Relaxed structures from a DFT study of these cases:
- tricarbonyl(trimethylenemethane)ruthenium adsorbed on a full inhibitor layer of ethanol (bound by EtOH + OH* → C2H5O* + H2O; 4.1 per nm²) on amorphous TiO2 with 4.1 OH per nm²
- the reaction [C2H5O]* + Ru(tmm)(CO)3 → [C2H5O]Ru(tmm)(CO)2* + CO (Ru(tmm)(CO)3 = tricarbonyl(trimethylenemethane)ruthenium) at a full inhibitor layer of ethanol (bound by EtOH + OH* → C2H5O* + H2O; 4.1 per nm²) on amorphous TiO2 with 4.1 OH per nm²
- the reaction Ru(tmm)(CO)3 → Ru(tmm)(CO)2* + CO (Ru(tmm)(CO)3 = tricarbonyl(trimethylenemethane)ruthenium) at a full inhibitor layer of ethanol (bound by EtOH + OH* → C2H5O* + H2O; 4.1 per nm²) on amorphous TiO2 with 4.1 OH per nm²
- tricarbonyl(trimethylenemethane)ruthenium adsorbed on a full inhibitor layer of ethanol (bound by EtOH + OH* → C2H5O* + H2O; 4.1 per nm²), less one molecule per cell, on amorphous TiO2 with 4.1 OH per nm²
- the reaction O-H* + Ru(tmm)(CO)3 → O-Ru(CO)3(tmm·H)* (Ru(tmm)(CO)3 = tricarbonyl(trimethylenemethane)ruthenium) at a full inhibitor layer of ethanol (bound by EtOH + OH* → C2H5O* + H2O; 4.1 per nm²), less one molecule per cell, on amorphous TiO2 with 4.1 OH per nm²
- the reaction [C2H5O]* + Ru(tmm)(CO)3 → [C2H5O]Ru(tmm)(CO)2* + CO (Ru(tmm)(CO)3 = tricarbonyl(trimethylenemethane)ruthenium) at a full inhibitor layer of ethanol (bound by EtOH + OH* → C2H5O* + H2O; 4.1 per nm²), less one molecule per cell, on amorphous TiO2 with 4.1 OH per nm²
- the reaction Ru(tmm)(CO)3 → Ru(tmm)(CO)2* + CO (Ru(tmm)(CO)3 = tricarbonyl(trimethylenemethane)ruthenium) at a full inhibitor layer of ethanol (bound by EtOH + OH* → C2H5O* + H2O; 4.1 per nm²), less one molecule per cell, on amorphous TiO2 with 4.1 OH per nm²

They can include metastable forms and reference structures, such as a clean host or a free molecule. Learned potentials proposed many of the starting structures, and made any amorphous part.

A slab (C17H32O78RuTi36), relaxed in r2SCAN+rVV10 with the first 47 atoms held:
164
Lattice="13 0 0 -6.5 11.2583 0 0 0 30" pbc="T T F"
O 7.145 3.862 6
O -3.152 5.491 6.403
O 4.19 3.112 6.476
O 3.922 0.177 6.751
Ti 8.773 4.061 6.781
O -2.293 8.465 6.923
O 9.6 2.466 7.042
Ti 5.65 3.967 7.07
Ti -2.344 6.75 7.475
Ti 3.905 1.723 7.724
O 5.365 5.664 7.66
Ti -2.189 10.043 7.885
O -0.652 6.258 7.987
Ti 9.406 1.253 8.396
O 8.118 4.448 8.43
O 4.618 8.38 8.356
O 4.009 11.092 8.418
O 5.609 2.754 8.466
O 7.615 0.843 8.588
O 2.293 1.978 8.579
O -0.467 9.516 8.633
O -3.709 9.711 8.83
Ti 5.281 6.845 9.042
O 4.681 0.531 9.054
O -3.212 6.684 9.059
O 7.301 7.459 9.077
O 1.489 4.777 9.332
O 6.505 10.214 9.357
Ti 4.756 9.804 9.48
Ti 6.247 1.338 9.596
Ti 8.244 5.801 9.605
Ti 0.101 5.889 9.558
Ti -5.105 9.102 9.731
O 9.809 2.031 9.945
O 3.756 6.204 9.909
Ti 1.299 1.832 10.098
Ti 0.307 9.35 10.187
O 2.165 9.78 10.227
O -0.526 1.768 10.281
O 6.402 5.481 10.282
O 0.693 7.411 10.531
Ti 2.87 4.807 10.566
O -1.097 5.112 10.661
O 4.293 3.589 10.766
O 5.373 8.192 10.752
O -0.17 11.157 10.923
O 1.778 0.325 10.963
O 6.808 2.593 11.112
Ti 10.988 1.395 11.181
O 8.911 5.043 11.155
O 4.402 10.72 11.236
O 1.789 3.081 11.336
O -1.364 8.962 11.328
Ti 5.793 4.262 11.444
O -4.425 8.708 11.44
Ti -2.44 4.922 11.824
Ti 2.687 10.086 11.958
O 10.694 3.039 12.147
O 1.959 5.454 12.127
O 8.833 0.711 12.175
O 4.634 5.654 12.321
Ti -2.853 8.574 12.286
Ti 1.47 7.276 12.376
Ti 5.045 7.566 12.372
O 3.139 8.161 12.371
O 0.949 9.41 12.428
O -2.449 6.746 12.52
Ti 2.22 0.144 12.731
Ti 7.515 1.809 12.686
Ti -0.712 10.457 12.672
O -2.688 10.529 12.774
O 11.979 1.192 13.037
O 6.787 6.929 13.052
Ti 1.865 3.493 13.206
O 6.13 0.86 13.331
O 6.178 4.001 13.369
O 5.616 9.029 13.409
O 2.35 1.734 13.519
O -5.454 10.389 13.684
O -2.152 4.747 13.788
O 0.545 7.082 13.845
Ti -1.469 2.943 13.859
Ti 5.562 10.86 13.947
O 8.338 2.845 14.028
O 0.275 3.517 14.021
Ti 7.361 8.33 13.989
O 3.68 10.468 13.971
Ti 4.67 5.145 14.148
O -3.696 8.147 14.08
O -1.001 9.327 14.189
O 3.182 4.162 14.318
Ti -2.896 6.402 14.376
O 4.254 6.897 14.579
Ti 7.346 4.294 14.924
O 8.153 0.432 15.047
O 8.627 5.588 15.027
O 10.645 2.382 15.315
H 5.121 2.455 15.263
Ti -0.078 8.285 15.271
O 1.623 8.943 15.491
O 12.477 0.092 15.612
O 5.863 5.068 15.616
O -1.536 6.704 15.64
Ti 2.838 10.219 15.582
H 4.244 1.037 15.746
H 1.884 1.363 15.737
Ti 8.889 1.874 15.694
H 0.819 5.344 15.748
O 6.799 8.043 15.681
H 5.999 0.983 15.774
C 5.143 1.625 15.967
Ti 5.028 7.663 16.074
H -1.557 4.722 16.243
H -5.382 10.323 16.293
O 4.207 9.21 16.405
O 7.664 3.119 16.457
H -3.267 8.959 16.465
C -1.146 5.678 16.581
C -5.994 11.185 16.569
C 1.366 1.171 16.676
C 0.36 5.586 16.706
H 0.771 2.054 16.914
H 4.107 3.936 16.915
O 9.496 0.449 17.017
O -0.604 8.792 16.962
H -2.662 10.523 17.017
H 0.785 6.516 17.1
C -2.889 9.503 17.332
H 11.823 1.828 17.408
C 5.04 2.057 17.386
H 0.613 4.794 17.416
H 2.107 1.033 17.468
H -1.607 5.921 17.542
H 6.532 10.947 17.528
O 4.686 6.758 17.621
C 4.444 3.288 17.712
C -1.645 8.838 17.89
H 6.298 0.458 18.071
H -3.676 9.537 18.09
H 4.513 10.852 18.092
C 10.351 0.46 18.158
C 7.215 5.234 18.212
O 7.653 6.281 18.187
H -1.893 7.822 18.231
C 11.154 1.739 18.257
H 10.507 2.621 18.258
C 5.718 1.318 18.39
Ru 6.677 3.364 18.373
H 3.018 7.722 18.356
H 3.928 3.409 18.658
C 3.836 7.076 18.701
H -1.291 9.384 18.777
H 9.719 0.326 19.043
H 3.386 6.141 19.064
H 11.73 1.748 19.186
H 5.303 1.247 19.39
C 8.168 2.813 19.425
H 5.043 8.689 19.45
C 4.604 7.758 19.815
C 5.831 3.732 19.973
H 5.411 7.119 20.179
O 8.865 2.487 20.27
H 3.943 7.99 20.653
O 5.319 3.986 20.965

A slab (C10H26O75Ti36), relaxed in r2SCAN+rVV10 with the first 47 atoms held:
147
Lattice="13 0 0 -6.5 11.2583 0 0 0 27.5" pbc="T T F"
O 7.145 3.862 6
O -3.152 5.491 6.403
O 4.19 3.112 6.476
O 3.922 0.177 6.751
Ti 8.773 4.061 6.781
O -2.293 8.465 6.923
O 9.6 2.466 7.042
Ti 5.65 3.967 7.069
Ti -2.344 6.75 7.476
Ti 3.905 1.723 7.724
O 5.365 5.664 7.66
Ti -2.189 10.043 7.885
O -0.652 6.258 7.987
Ti 9.406 1.253 8.396
O 8.118 4.448 8.43
O 4.618 8.38 8.356
O 4.009 11.092 8.418
O 5.609 2.754 8.466
O 7.615 0.843 8.588
O 2.293 1.978 8.579
O -0.467 9.516 8.633
O -3.709 9.711 8.83
Ti 5.281 6.845 9.042
O 4.681 0.531 9.054
O -3.212 6.684 9.059
O 7.301 7.459 9.077
O 1.489 4.777 9.332
O 6.505 10.214 9.357
Ti 4.756 9.804 9.48
Ti 6.247 1.338 9.596
Ti 8.244 5.801 9.605
Ti 0.101 5.889 9.558
Ti -5.105 9.102 9.731
O 9.809 2.031 9.945
O 3.756 6.204 9.909
Ti 1.299 1.832 10.098
Ti 0.307 9.35 10.187
O 2.165 9.78 10.227
O -0.526 1.768 10.281
O 6.402 5.481 10.282
O 0.693 7.411 10.531
Ti 2.87 4.807 10.566
O -1.097 5.112 10.661
O 4.293 3.589 10.766
O 5.373 8.192 10.752
O -0.17 11.157 10.923
O 1.778 0.325 10.963
O 6.788 2.585 11.069
O 8.907 5.025 11.146
Ti 10.99 1.405 11.192
O 1.802 3.075 11.331
O -1.365 8.969 11.319
O 4.402 10.717 11.266
O -4.413 8.722 11.427
Ti 5.799 4.271 11.452
Ti -2.447 4.922 11.822
Ti 2.684 10.07 11.954
O 1.991 5.448 12.127
O 8.804 0.702 12.169
O 10.681 3.043 12.152
Ti -2.861 8.582 12.292
O 4.694 5.629 12.394
Ti 1.469 7.262 12.372
Ti 5.062 7.545 12.374
O 3.143 8.163 12.422
O 0.945 9.396 12.42
O -2.478 6.753 12.505
Ti 7.501 1.83 12.642
Ti -0.724 10.425 12.648
Ti 2.198 0.144 12.726
O -2.684 10.56 12.761
O 6.818 7.007 12.987
O 11.942 1.205 13.06
Ti 1.875 3.49 13.194
O 6.33 3.935 13.323
O 6.27 0.773 13.444
O 2.255 1.713 13.549
O 5.503 8.994 13.509
O -5.527 10.37 13.589
O -2.202 4.748 13.792
O 0.5 7.018 13.791
Ti -1.454 2.971 13.872
Ti 5.494 10.848 13.949
O 0.268 3.579 13.974
Ti 7.347 8.376 13.989
O 8.37 2.608 14.122
O -3.707 8.196 14.062
O -1.017 9.286 14.132
O 3.581 10.572 14.091
Ti 4.767 5.004 14.219
O 3.23 4.095 14.277
Ti -2.953 6.42 14.352
H 7.196 0.359 14.843
O 4.398 6.725 14.767
O 8.531 5.639 14.923
Ti 7.467 4.163 15.005
Ti -0.094 8.243 15.233
O 10.774 2.423 15.398
O 1.628 8.832 15.434
O 7.9 0.338 15.52
O 12.515 0.01 15.588
O -1.613 6.76 15.611
O 5.889 4.65 15.684
O 6.852 8.078 15.694
Ti 2.835 10.111 15.698
Ti 9.047 1.893 15.81
H 0.367 4.974 15.919
H -4.994 10.916 15.892
H 1.157 2.112 15.991
H -2.215 10.846 15.971
Ti 5.129 7.637 16.183
C 0.647 0.069 16.434
O 8.175 3.248 16.522
O 4.166 9.144 16.484
H -2.049 5.014 16.635
C -1.402 5.892 16.747
C 0.051 5.485 16.828
C 0.919 1.497 16.859
O -0.649 8.83 16.876
O 9.659 0.404 17.002
H 0.695 6.355 16.996
H -2.695 8.656 17.041
C -2.112 10.732 17.052
H 3.255 4.827 17.165
H -6.041 10.673 17.292
H 5.222 0.094 17.386
H 0.052 1.928 17.363
C -1.868 9.279 17.414
H 1.771 1.525 17.541
H -3.027 11.089 17.53
H -1.714 6.444 17.638
H 0.201 4.815 17.677
O 5.106 6.71 17.695
H 11.559 0.237 17.763
C 10.553 0.46 18.112
H 10.811 2.606 18.098
H 5.549 4.773 18.154
C 3.411 5.087 18.215
C 4.834 5.55 18.444
H 2.709 5.877 18.487
H -1.829 9.159 18.504
C 10.488 1.816 18.782
H 3.193 4.205 18.822
H 3.757 10.929 18.809
H 9.473 2.04 19.115
H 4.994 5.795 19.501
H 11.148 1.835 19.651

A slab (C17H32O78RuTi36), relaxed in r2SCAN+rVV10 with the first 47 atoms held:
164
Lattice="13 0 0 -6.5 11.2583 0 0 0 30" pbc="T T F"
O 7.145 3.862 6
O -3.152 5.491 6.403
O 4.19 3.112 6.476
O 3.922 0.177 6.751
Ti 8.773 4.061 6.781
O -2.293 8.465 6.923
O 9.6 2.466 7.042
Ti 5.65 3.967 7.07
Ti -2.344 6.75 7.475
Ti 3.905 1.723 7.724
O 5.365 5.664 7.66
Ti -2.189 10.043 7.885
O -0.652 6.258 7.987
Ti 9.406 1.253 8.396
O 8.118 4.448 8.43
O 4.618 8.38 8.356
O 4.009 11.092 8.418
O 5.609 2.754 8.466
O 7.615 0.843 8.588
O 2.293 1.978 8.579
O -0.467 9.516 8.633
O -3.709 9.711 8.83
Ti 5.281 6.845 9.042
O 4.681 0.531 9.054
O -3.212 6.684 9.059
O 7.301 7.459 9.077
O 1.489 4.777 9.332
O 6.505 10.214 9.357
Ti 4.756 9.804 9.48
Ti 6.247 1.338 9.596
Ti 8.244 5.801 9.605
Ti 0.101 5.889 9.558
Ti -5.105 9.102 9.731
O 9.809 2.031 9.945
O 3.756 6.204 9.909
Ti 1.299 1.832 10.098
Ti 0.307 9.35 10.187
O 2.165 9.78 10.227
O -0.526 1.768 10.281
O 6.402 5.481 10.282
O 0.693 7.411 10.531
Ti 2.87 4.807 10.566
O -1.097 5.112 10.661
O 4.293 3.589 10.766
O 5.373 8.192 10.752
O -0.17 11.157 10.923
O 1.778 0.325 10.963
O 6.796 2.588 11.083
Ti 10.987 1.402 11.191
O 8.905 5.033 11.151
O 1.799 3.072 11.339
O -1.351 8.962 11.334
O 4.405 10.722 11.254
Ti 5.799 4.262 11.443
O -4.426 8.7 11.431
Ti -2.442 4.915 11.818
Ti 2.687 10.074 11.956
O 1.97 5.452 12.126
O 8.817 0.713 12.187
O 10.661 3.035 12.164
O 4.662 5.632 12.338
Ti -2.862 8.567 12.276
Ti 1.469 7.268 12.373
Ti 5.048 7.55 12.373
O 3.143 8.167 12.384
O 0.954 9.403 12.421
O -2.45 6.748 12.497
Ti 2.219 0.138 12.723
Ti 7.511 1.833 12.659
Ti -0.715 10.415 12.672
O -2.679 10.529 12.767
O 6.807 6.958 12.987
O 11.933 1.201 13.061
Ti 1.86 3.469 13.209
O 6.255 3.94 13.347
O 6.271 0.78 13.445
O 5.552 8.986 13.485
O 2.285 1.704 13.553
O -5.502 10.356 13.573
O -2.135 4.758 13.769
O 0.512 7.074 13.81
Ti -1.479 2.955 13.884
Ti 5.54 10.841 13.933
O 0.26 3.524 14.009
Ti 7.375 8.334 13.956
O 3.623 10.516 14.027
O -3.671 8.173 14.059
O 8.313 2.653 14.155
Ti 4.704 5.079 14.155
O -0.951 9.35 14.199
O 3.206 4.107 14.286
Ti -2.88 6.415 14.356
O 4.279 6.809 14.611
H 7.218 0.351 14.803
O 8.609 5.593 14.89
Ti 7.403 4.249 14.967
Ti -0.06 8.257 15.292
O 7.986 0.324 15.413
O 10.647 2.492 15.394
O 1.668 8.847 15.49
O 12.569 0.045 15.561
O 5.911 5.019 15.603
O -1.527 6.685 15.618
H 0.815 5.315 15.692
O 6.885 8.012 15.656
Ti 2.91 10.108 15.654
H 4.95 2.304 15.75
H -4.983 10.745 15.845
Ti 8.948 1.92 15.868
H 1.406 1.952 16.112
Ti 5.129 7.589 16.069
H -1.564 4.721 16.271
O 4.281 9.139 16.402
C -5.802 11.2 16.413
H 4.881 0.624 16.48
O 7.923 3.274 16.548
C 4.985 1.69 16.645
C -1.124 5.674 16.576
C 0.382 5.574 16.656
H -3.358 8.588 16.789
O 9.8 0.415 16.882
C 1.108 1.3 16.935
O -0.638 8.773 16.927
H 0.828 6.504 17.027
H -2.866 10.26 17.068
H -6.054 10.506 17.223
H 4.846 4.34 17.31
H 0.654 4.795 17.372
H 0.295 1.773 17.485
H -1.562 5.947 17.537
C -2.93 9.27 17.524
H 1.963 1.189 17.606
O 4.919 6.785 17.655
H 11.614 0.063 17.765
H 11.228 2.541 17.831
C 4.557 2.255 17.885
C 10.642 0.47 18.035
C 8.698 6.089 18.029
C -1.558 8.803 17.978
Ru 6.617 2.232 18.1
C 4.824 3.63 18.121
C 7.404 0.541 18.276
H 2.504 7.788 18.326
H -1.634 7.807 18.434
H -3.61 9.327 18.378
C 10.762 1.883 18.565
O 7.73 6.176 18.597
O 1.176 10.711 18.555
H 9.782 2.287 18.83
H -1.158 9.47 18.752
H 3.697 11.075 18.792
H 4.755 0.354 18.938
H 2.649 6.104 18.871
C 4.49 7.213 18.933
C 4.846 1.43 19.034
H 4.623 4.026 19.109
C 2.983 7.127 19.052
H 4.829 8.242 19.105
H 11.375 1.888 19.469
C 7.413 2.978 19.638
H 4.981 6.572 19.674
H 4.635 1.828 20.019
H 2.662 7.428 20.052
O 7.801 3.415 20.63

A slab (C16H32O77RuTi36), relaxed in r2SCAN+rVV10 with the first 47 atoms held:
162
Lattice="13 0 0 -6.5 11.2583 0 0 0 30" pbc="T T F"
O 7.145 3.862 6
O -3.152 5.491 6.403
O 4.19 3.112 6.476
O 3.922 0.177 6.751
Ti 8.773 4.061 6.781
O -2.293 8.465 6.923
O 9.6 2.466 7.042
Ti 5.65 3.967 7.07
Ti -2.344 6.75 7.475
Ti 3.905 1.723 7.724
O 5.365 5.664 7.66
Ti -2.189 10.043 7.885
O -0.652 6.258 7.987
Ti 9.406 1.253 8.396
O 8.118 4.448 8.43
O 4.618 8.38 8.356
O 4.009 11.092 8.418
O 5.609 2.754 8.466
O 7.615 0.843 8.588
O 2.293 1.978 8.579
O -0.467 9.516 8.633
O -3.709 9.711 8.83
Ti 5.281 6.845 9.042
O 4.681 0.531 9.054
O -3.212 6.684 9.059
O 7.301 7.459 9.077
O 1.489 4.777 9.332
O 6.505 10.214 9.357
Ti 4.756 9.804 9.48
Ti 6.247 1.338 9.596
Ti 8.244 5.801 9.605
Ti 0.101 5.889 9.558
Ti -5.105 9.102 9.731
O 9.809 2.031 9.945
O 3.756 6.204 9.909
Ti 1.299 1.832 10.098
Ti 0.307 9.35 10.187
O 2.165 9.78 10.227
O -0.526 1.768 10.281
O 6.402 5.481 10.282
O 0.693 7.411 10.531
Ti 2.87 4.807 10.566
O -1.097 5.112 10.661
O 4.293 3.589 10.766
O 5.373 8.192 10.752
O -0.17 11.157 10.923
O 1.778 0.325 10.963
O 6.795 2.589 11.083
O 8.901 5.026 11.149
Ti 10.987 1.402 11.19
O 1.797 3.073 11.339
O -1.348 8.961 11.337
O 4.404 10.721 11.254
Ti 5.799 4.263 11.444
O -4.435 8.702 11.432
Ti -2.445 4.911 11.813
Ti 2.687 10.072 11.956
O 1.967 5.453 12.125
O 8.816 0.708 12.188
O 10.659 3.033 12.164
O 4.66 5.631 12.34
Ti -2.867 8.568 12.267
Ti 1.465 7.267 12.377
Ti 5.049 7.549 12.372
O 3.14 8.162 12.387
O 0.954 9.399 12.421
O -2.461 6.747 12.481
Ti 2.224 0.144 12.722
Ti 7.511 1.833 12.658
Ti -0.714 10.415 12.675
O -2.677 10.526 12.769
O 6.808 6.958 12.986
O 11.933 1.205 13.062
Ti 1.86 3.475 13.211
O 6.261 3.944 13.349
O 6.267 0.785 13.441
O 5.557 8.994 13.466
O 2.289 1.71 13.552
O -5.498 10.365 13.572
O -2.14 4.76 13.762
O 0.507 7.066 13.819
Ti -1.48 2.959 13.884
Ti 7.375 8.343 13.944
Ti 5.543 10.844 13.931
O 0.259 3.529 14.012
O -3.671 8.18 14.048
O 3.63 10.512 14.03
O 8.319 2.651 14.151
Ti 4.707 5.08 14.158
O -0.935 9.368 14.217
O 3.206 4.113 14.287
Ti -2.895 6.418 14.339
O 4.295 6.81 14.624
H 7.216 0.336 14.808
O 8.615 5.595 14.92
Ti 7.405 4.247 14.977
Ti -0.053 8.252 15.294
O 7.988 0.312 15.41
O 10.65 2.494 15.396
O 1.679 8.835 15.479
O 12.572 0.041 15.561
O 5.913 5.011 15.608
O -1.562 6.709 15.613
O 6.89 8.031 15.644
H 4.929 2.225 15.739
Ti 2.917 10.098 15.655
H 0.667 5.223 15.847
H -4.972 10.765 15.843
Ti 8.949 1.911 15.861
H 1.392 1.969 16.113
Ti 5.15 7.585 16.085
H -1.759 4.769 16.313
O 4.282 9.124 16.412
C -5.797 11.209 16.412
H 4.874 0.556 16.498
O 7.915 3.249 16.544
C 4.967 1.626 16.644
C -1.286 5.707 16.62
C 0.204 5.522 16.788
O 9.801 0.407 16.88
C 1.095 1.315 16.934
O -0.597 8.751 16.945
H -3.305 8.347 17.01
H -2.917 10.065 17.118
H 0.677 6.436 17.161
H -6.04 10.512 17.222
H 4.79 4.287 17.262
H 0.273 1.779 17.478
H 0.398 4.741 17.526
H -1.761 6.034 17.548
H 1.947 1.213 17.611
H 11.625 0.072 17.749
O 4.981 6.786 17.682
C -2.881 9.116 17.657
C 4.531 2.207 17.873
H 11.194 2.543 17.851
C 10.648 0.459 18.03
Ru 6.591 2.214 18.096
C 4.779 3.59 18.085
C -1.45 8.79 18.051
H 2.493 7.701 18.207
C 7.409 0.542 18.298
H -3.508 9.199 18.549
C 10.746 1.866 18.581
H -1.407 7.83 18.583
O 1.204 10.721 18.589
H 2.661 6.012 18.732
H -1.06 9.542 18.747
H 3.718 11.045 18.779
H 9.762 2.247 18.861
C 4.453 7.182 18.933
H 4.747 0.329 18.959
C 4.827 1.407 19.036
C 2.945 7.043 18.953
H 4.57 4 19.066
H 4.745 8.219 19.139
H 11.37 1.869 19.477
C 7.376 3.003 19.617
H 4.914 6.547 19.698
H 2.548 7.314 19.934
H 4.607 1.819 20.015
O 7.758 3.468 20.598

A slab (C10H26O75Ti36), relaxed in r2SCAN+rVV10 with the first 47 atoms held:
147
Lattice="13 0 0 -6.5 11.2583 0 0 0 27.5" pbc="T T F"
O 7.145 3.862 6
O -3.152 5.491 6.403
O 4.19 3.112 6.476
O 3.922 0.177 6.751
Ti 8.773 4.061 6.781
O -2.293 8.465 6.923
O 9.6 2.466 7.042
Ti 5.65 3.967 7.069
Ti -2.344 6.75 7.476
Ti 3.905 1.723 7.724
O 5.365 5.664 7.66
Ti -2.189 10.043 7.885
O -0.652 6.258 7.987
Ti 9.406 1.253 8.396
O 8.118 4.448 8.43
O 4.618 8.38 8.356
O 4.009 11.092 8.418
O 5.609 2.754 8.466
O 7.615 0.843 8.588
O 2.293 1.978 8.579
O -0.467 9.516 8.633
O -3.709 9.711 8.83
Ti 5.281 6.845 9.042
O 4.681 0.531 9.054
O -3.212 6.684 9.059
O 7.301 7.459 9.077
O 1.489 4.777 9.332
O 6.505 10.214 9.357
Ti 4.756 9.804 9.48
Ti 6.247 1.338 9.596
Ti 8.244 5.801 9.605
Ti 0.101 5.889 9.558
Ti -5.105 9.102 9.731
O 9.809 2.031 9.945
O 3.756 6.204 9.909
Ti 1.299 1.832 10.098
Ti 0.307 9.35 10.187
O 2.165 9.78 10.227
O -0.526 1.768 10.281
O 6.402 5.481 10.282
O 0.693 7.411 10.531
Ti 2.87 4.807 10.566
O -1.097 5.112 10.661
O 4.293 3.589 10.766
O 5.373 8.192 10.752
O -0.17 11.157 10.923
O 1.778 0.325 10.963
O 6.791 2.589 11.062
O 8.909 5.031 11.15
Ti 10.99 1.407 11.192
O 1.799 3.08 11.327
O -1.356 8.964 11.333
O 4.403 10.719 11.262
O -4.426 8.718 11.43
Ti 5.799 4.271 11.451
Ti -2.444 4.922 11.824
Ti 2.684 10.078 11.953
O 1.988 5.453 12.125
O 8.808 0.704 12.163
O 10.687 3.046 12.154
Ti -2.869 8.58 12.283
O 4.692 5.627 12.391
Ti 1.477 7.266 12.371
Ti 5.06 7.542 12.372
O 3.143 8.156 12.415
O 0.949 9.39 12.42
O -2.464 6.755 12.509
Ti 7.5 1.832 12.633
Ti 2.206 0.141 12.726
Ti -0.72 10.415 12.668
O -2.682 10.545 12.759
O 6.82 7.001 12.982
O 11.946 1.209 13.063
Ti 1.879 3.495 13.192
O 6.333 3.933 13.318
O 6.276 0.778 13.438
O 2.275 1.717 13.529
O 5.516 9.001 13.484
O -5.518 10.375 13.602
O -2.2 4.752 13.796
O 0.535 7.014 13.819
Ti -1.447 2.976 13.876
Ti 5.506 10.851 13.946
O 0.274 3.575 13.979
O -3.708 8.196 14.048
Ti 7.348 8.374 13.972
O 8.383 2.618 14.104
O 3.592 10.567 14.069
Ti 4.764 5.011 14.221
O -0.987 9.331 14.187
O 3.232 4.097 14.272
Ti -2.947 6.423 14.351
H 7.207 0.36 14.835
O 4.404 6.728 14.756
O 8.528 5.651 14.916
Ti 7.468 4.171 14.988
Ti -0.08 8.208 15.234
O 10.786 2.436 15.408
O 1.616 8.887 15.393
O 7.911 0.352 15.513
O -1.628 6.783 15.625
O 5.993 11.256 15.597
O 5.901 4.666 15.678
O 6.839 8.079 15.681
Ti 2.851 10.127 15.682
Ti 9.052 1.91 15.788
H 1.525 1.774 15.873
H 0.064 4.751 16.067
H -5.141 10.571 16.087
Ti 5.135 7.641 16.188
O 8.183 3.263 16.51
O 4.149 9.131 16.496
C -5.926 11.209 16.509
H -2.334 5.189 16.744
C 1.113 1.339 16.783
C -1.56 5.962 16.817
C -0.19 5.339 16.95
O 9.691 0.427 16.972
O -0.417 8.633 16.99
H 0.575 6.106 17.097
H 5.9 0.031 17.222
H 0.332 2.001 17.161
H 6.714 10.722 17.421
H 1.911 1.28 17.527
H 7.794 6.101 17.522
H 11.431 1.242 17.695
H -1.791 6.617 17.66
O 5.187 6.737 17.72
H -0.17 4.685 17.824
H 1.183 9.632 17.796
C 10.635 0.573 18.031
C 0.12 9.421 18.01
H 5.735 4.808 18.102
C -0.646 10.722 18.152
H 4.571 10.848 18.223
H -1.692 10.521 18.39
C 5.903 5.809 18.51
C 7.383 6.129 18.532
H 6.284 0.075 18.95
H 7.558 7.124 18.948
H 0.096 8.854 18.951
H 9.494 2.094 19.056
H 7.915 5.394 19.141
C 9.945 1.12 19.262
H 5.481 5.848 19.52
H 9.157 0.443 19.596
H 10.664 1.241 20.075
